Relaxed structures: Cu(001) on MgO(110) (rock salt structure)

The metal film is strained to fit the substrate, and the learned potential PET-MAD placed it. DFT then relaxed the substrate's upper half and the film's two nearest planes, with the rest of the film rigid.

The substrate's slab alone (18 Mg and 18 O atoms), relaxed in r2SCAN+rVV10:
36
Lattice="2.9665 4.1952 0 -5.9329 4.1952 0 0 0 26.0398" pbc="T T F"
O -2.969 2.1 5.5
O -0.003 2.1 5.5
O -2.969 6.295 5.5
Mg -2.969 4.195 5.569
Mg -0.003 4.195 5.569
Mg 2.964 4.195 5.569
Mg -1.484 2.097 6.87
Mg 1.482 2.097 6.87
O -4.452 4.196 6.916
O -1.485 4.196 6.916
O 1.481 4.196 6.916
Mg -1.484 6.293 6.87
Mg 0 0 8.44
O -2.967 2.098 8.44
O 0 2.098 8.44
Mg -2.967 4.195 8.44
Mg 0 4.195 8.44
O -2.967 6.293 8.44
Mg -1.484 2.098 9.87
Mg 1.482 2.098 9.87
O -4.451 4.195 9.888
O -1.484 4.195 9.888
O 1.482 4.195 9.888
Mg -1.484 6.293 9.87
O -0.002 2.098 11.402
O -2.968 6.293 11.402
O -0.002 6.293 11.402
Mg -2.968 4.195 11.456
Mg -0.002 4.195 11.456
Mg 2.965 4.195 11.456
Mg -1.485 2.098 12.739
Mg 1.481 2.098 12.739
Mg -1.485 6.293 12.739
O -4.452 4.195 12.82
O -1.485 4.195 12.82
O 1.481 4.195 12.82

The strained film alone (24 Cu atoms), relaxed in r2SCAN+rVV10:
24
Lattice="2.9665 4.1952 0 -5.9329 4.1952 0 0 0 26.0398" pbc="T T F"
Cu -0.304 2.456 15.081
Cu -2.281 3.855 15.081
Cu 1.18 4.554 15.081
Cu -4.259 5.253 15.081
Cu -0.798 5.952 15.081
Cu -2.776 7.351 15.081
Cu -0.057 0.71 16.842
Cu -2.034 2.108 16.842
Cu 1.427 2.807 16.842
Cu -4.012 3.506 16.842
Cu -0.551 4.206 16.842
Cu -2.529 5.604 16.842
Cu -0.304 2.459 18.674
Cu -2.281 3.857 18.674
Cu 1.18 4.556 18.674
Cu -4.259 5.256 18.674
Cu -0.798 5.955 18.674
Cu -2.776 7.353 18.674
Cu -0.056 0.711 20.455
Cu -2.034 2.109 20.455
Cu 1.427 2.809 20.455
Cu -4.012 3.508 20.455
Cu -0.551 4.207 20.455
Cu -2.528 5.605 20.455
